Relaxed structures from a DFT study of SiF adsorbed on Rh(211)

They can include metastable forms and reference structures, such as a clean host or a free molecule. Learned potentials proposed many of the starting structures, and made any amorphous part.

A slab (FRh72Si), relaxed in rev-vdW-DF2 with the first 36 atoms held:
74
Lattice="10.4379 0 0 -2.0876 10.227 0 0 0 25" pbc="T T F"
Rh 9.394 0.852 6
Rh 7.307 2.557 6
Rh 5.219 4.261 6
Rh 3.131 5.966 6
Rh 1.044 7.67 6
Rh -1.044 9.375 6
Rh 3.479 0 6.778
Rh 1.392 1.704 6.778
Rh -0.696 3.409 6.778
Rh 7.654 5.114 6.778
Rh 5.567 6.818 6.778
Rh 3.479 8.523 6.778
Rh 5.915 0.852 7.556
Rh 3.827 2.557 7.556
Rh 1.74 4.261 7.556
Rh -0.348 5.966 7.556
Rh 8.002 7.67 7.556
Rh 5.915 9.375 7.556
Rh 0 0 8.334
Rh 8.35 1.704 8.334
Rh 6.263 3.409 8.334
Rh 4.175 5.114 8.334
Rh 2.088 6.818 8.334
Rh 0 8.523 8.334
Rh 2.436 0.852 9.112
Rh 0.348 2.557 9.112
Rh 8.698 4.261 9.112
Rh 6.611 5.966 9.112
Rh 4.523 7.67 9.112
Rh 2.436 9.375 9.112
Rh 6.959 0 9.89
Rh 4.871 1.704 9.89
Rh 2.783 3.409 9.89
Rh 0.696 5.114 9.89
Rh -1.392 6.818 9.89
Rh 6.959 8.523 9.89
Rh 7.298 2.539 10.641
Rh 3.116 5.954 10.641
Rh 9.384 0.836 10.655
Rh 5.207 4.247 10.651
Rh 1.03 7.657 10.655
Rh -1.056 9.36 10.653
Rh 1.371 1.681 11.403
Rh 9.722 3.385 11.393
Rh 7.63 5.087 11.405
Rh 5.546 6.789 11.405
Rh 3.459 8.498 11.393
Rh 1.372 10.202 11.403
Rh 5.914 0.856 12.179
Rh 3.823 2.551 12.181
Rh 1.743 4.261 12.179
Rh -0.349 5.961 12.176
Rh 8.001 7.668 12.175
Rh 5.911 9.373 12.176
Rh 8.347 1.699 13.032
Rh 2.083 6.814 13.032
Rh -0.003 8.521 13.039
Rh 8.349 10.224 13.039
Rh 6.306 3.406 13.065
Rh 4.163 5.155 13.065
Rh 2.423 0.837 13.702
Rh 0.317 2.537 13.692
Rh 8.72 4.257 13.703
Rh 6.622 5.979 13.731
Rh 4.515 7.691 13.703
Rh 2.422 9.341 13.692
Rh 4.835 1.645 14.441
Rh 2.732 3.362 14.441
Rh 0.669 5.068 14.417
Rh 9.027 6.782 14.415
Rh 6.928 8.497 14.415
Rh 4.832 10.192 14.417
Si 5 3.993 14.959
F 5.427 4.516 16.424

A slab (FRh72Si), relaxed in rev-vdW-DF2 with the first 36 atoms held:
74
Lattice="10.4379 0 0 -2.0876 10.227 0 0 0 25" pbc="T T F"
Rh 9.394 0.852 6
Rh 7.307 2.557 6
Rh 5.219 4.261 6
Rh 3.131 5.966 6
Rh 1.044 7.67 6
Rh -1.044 9.375 6
Rh 3.479 0 6.778
Rh 1.392 1.704 6.778
Rh -0.696 3.409 6.778
Rh 7.654 5.114 6.778
Rh 5.567 6.818 6.778
Rh 3.479 8.523 6.778
Rh 5.915 0.852 7.556
Rh 3.827 2.557 7.556
Rh 1.74 4.261 7.556
Rh -0.348 5.966 7.556
Rh 8.002 7.67 7.556
Rh 5.915 9.375 7.556
Rh 0 0 8.334
Rh 8.35 1.704 8.334
Rh 6.263 3.409 8.334
Rh 4.175 5.114 8.334
Rh 2.088 6.818 8.334
Rh 0 8.523 8.334
Rh 2.436 0.852 9.112
Rh 0.348 2.557 9.112
Rh 8.698 4.261 9.112
Rh 6.611 5.966 9.112
Rh 4.523 7.67 9.112
Rh 2.436 9.375 9.112
Rh 6.959 0 9.89
Rh 4.871 1.704 9.89
Rh 2.783 3.409 9.89
Rh 0.696 5.114 9.89
Rh -1.392 6.818 9.89
Rh 6.959 8.523 9.89
Rh 5.214 4.256 10.649
Rh 3.127 5.96 10.649
Rh 9.384 0.844 10.658
Rh 7.297 2.542 10.658
Rh 1.032 7.658 10.658
Rh -1.05 9.363 10.658
Rh 1.375 1.684 11.408
Rh 9.727 3.376 11.402
Rh 7.638 5.086 11.396
Rh 5.547 6.794 11.392
Rh 3.456 8.501 11.396
Rh 1.363 10.205 11.402
Rh 5.908 0.85 12.174
Rh 3.82 2.562 12.175
Rh 1.746 4.255 12.175
Rh -0.349 5.959 12.174
Rh 7.996 7.66 12.18
Rh 5.906 9.367 12.18
Rh 8.325 1.713 13.037
Rh 6.256 3.411 13.04
Rh 4.168 5.105 13.05
Rh 2.091 6.811 13.039
Rh 0.014 8.5 13.037
Rh 8.312 10.18 13.032
Rh 8.682 4.261 13.701
Rh 6.596 5.951 13.695
Rh 4.512 7.653 13.695
Rh 2.439 9.359 13.701
Rh 2.497 0.827 13.775
Rh 0.311 2.612 13.775
Rh 4.871 1.669 14.421
Rh 2.776 3.4 14.429
Rh 0.662 5.106 14.421
Rh 9.008 6.781 14.417
Rh 6.903 8.455 14.432
Rh 4.843 10.182 14.417
Si 0.604 0.739 15.086
F 0.332 0.403 16.63
